Relaxed crystal structures

NiAsS (P213), no spin, relaxed in r2SCAN:
{"group": "P2_13", "cell": {"a": 5.675}, "sites": [["Ni", "4a", 0.9947, 0.9947, 0.9947], ["As", "4a", 0.619, 0.619, 0.619], ["S", "4a", 0.3851, 0.3851, 0.3851]]}

Ni5Fe4S8 (F-43m), relaxed in r2SCAN:
{"group": "F-43m", "cell": {"a": 10.214}, "sites": [["Ni", "4b", 0.5, 0.5, 0.5], ["Fe", "16e", 0.123, 0.123, 0.123], ["Ni", "16e", 0.8728, 0.8728, 0.8728], ["S", "4c", 0.25, 0.25, 0.25], ["S", "4d", 0.75, 0.75, 0.75], ["S", "24f", 0.2591, 0, 0]]}

Ni3ZrS4 (Pm-3n), relaxed in r2SCAN:
{"group": "Pm-3n", "cell": {"a": 6.258}, "sites": [["Zr", "2a", 0, 0, 0], ["Ni", "6d", 0.25, 0.5, 0], ["S", "8e", 0.25, 0.25, 0.25]]}

Ni3PaS4 (Pm-3n), relaxed in r2SCAN:
{"group": "Pm-3n", "cell": {"a": 6.339}, "sites": [["Pa", "2a", 0, 0, 0], ["Ni", "6d", 0.25, 0.5, 0], ["S", "8e", 0.25, 0.25, 0.25]]}

Ni3US4 (Pm-3n), relaxed in r2SCAN:
{"group": "Pm-3n", "cell": {"a": 6.362}, "sites": [["U", "2a", 0, 0, 0], ["Ni", "6d", 0.25, 0.5, 0], ["S", "8e", 0.25, 0.25, 0.25]]}

Ni3US4 (Pm-3n), no spin, relaxed in r2SCAN:
{"group": "Pm-3n", "cell": {"a": 6.29}, "sites": [["U", "2a", 0, 0, 0], ["Ni", "6d", 0.25, 0.5, 0], ["S", "8e", 0.25, 0.25, 0.25]]}

Hf2NiS (P63/mmc), relaxed in r2SCAN:
{"group": "P6_3/mmc", "cell": {"a": 3.542, "c": 12.995}, "sites": [["Ni", "2a", 0, 0, 0], ["Hf", "4f", "1/3", "2/3", 0.1135], ["S", "2d", "1/3", "2/3", 0.75]]}

Pa3Ni2S2 (R-3m), relaxed in r2SCAN:
{"group": "R-3m", "cell": {"a": 3.951, "c": 30.269}, "sites": [["Pa", "3a", 0, 0, 0], ["Pa", "6c", 0, 0, 0.442], ["Ni", "6c", 0, 0, 0.1624], ["S", "6c", 0, 0, 0.2814]]}

Th3Ni2S2 (R-3m), no spin, relaxed in r2SCAN:
{"group": "R-3m", "cell": {"a": 4.036, "c": 32.235}, "sites": [["Th", "3a", 0, 0, 0], ["Th", "6c", 0, 0, 0.4411], ["Ni", "6c", 0, 0, 0.1675], ["S", "6c", 0, 0, 0.2818]]}

LuNi3S4 (Pm-3n), no spin, relaxed in r2SCAN:
{"group": "Pm-3n", "cell": {"a": 6.34}, "sites": [["Lu", "2a", 0, 0, 0], ["Ni", "6d", 0.25, 0.5, 0], ["S", "8e", 0.25, 0.25, 0.25]]}

NiTaS2 (P63mc), no spin, relaxed in r2SCAN:
{"group": "P6_3mc", "cell": {"a": 3.347, "c": 12.803}, "sites": [["Ta", "2b", "1/3", "2/3", 0.25], ["Ni", "2b", "1/3", "2/3", 0.4579], ["S", "2b", "1/3", "2/3", 0.6283], ["S", "2b", "1/3", "2/3", 0.8742]]}

NiTaS2 (Pnma), no spin, relaxed in r2SCAN:
{"group": "Pnma", "cell": {"a": 12.891, "b": 3.376, "c": 5.79}, "sites": [["Ta", "4c", 0.252, 0.25, 0.1062], ["Ni", "4c", 0.0442, 0.25, 0.1173], ["S", "4c", 0.1293, 0.25, 0.4436], ["S", "4c", 0.3737, 0.25, 0.4375]]}

NiHfS2 (P3m1), no spin, relaxed in r2SCAN:
{"group": "P3m1", "cell": {"a": 3.672, "c": 5.727}, "sites": [["Hf", "1a", 0, 0, 0], ["Ni", "1c", "2/3", "1/3", 0.3411], ["S", "1b", "1/3", "2/3", 0.2625], ["S", "1c", "2/3", "1/3", 0.7437]]}

NiTiS2 (P3m1), relaxed in PBEsol:
{"group": "P3m1", "cell": {"a": 3.539, "c": 5.534}, "sites": [["Ti", "1a", 0, 0, 0], ["Ni", "1c", "2/3", "1/3", 0.3514], ["S", "1b", "1/3", "2/3", 0.2572], ["S", "1c", "2/3", "1/3", 0.7517]]}

NiHfS2 (P3m1), relaxed in PBEsol:
{"group": "P3m1", "cell": {"a": 3.64, "c": 5.677}, "sites": [["Hf", "1a", 0, 0, 0], ["Ni", "1c", "2/3", "1/3", 0.3437], ["S", "1b", "1/3", "2/3", 0.2659], ["S", "1c", "2/3", "1/3", 0.742]]}

NiNbS2 (P63mc), relaxed in r2SCAN:
{"group": "P6_3mc", "cell": {"a": 3.363, "c": 12.812}, "sites": [["Nb", "2b", "1/3", "2/3", 0.25], ["Ni", "2b", "1/3", "2/3", 0.4583], ["S", "2b", "1/3", "2/3", 0.6284], ["S", "2b", "1/3", "2/3", 0.8754]]}

NiNbS2 (P63mc), relaxed in PBEsol:
{"group": "P6_3mc", "cell": {"a": 3.318, "c": 12.765}, "sites": [["Nb", "2b", "1/3", "2/3", 0.25], ["Ni", "2b", "1/3", "2/3", 0.4587], ["S", "2b", "1/3", "2/3", 0.6277], ["S", "2b", "1/3", "2/3", 0.8752]]}
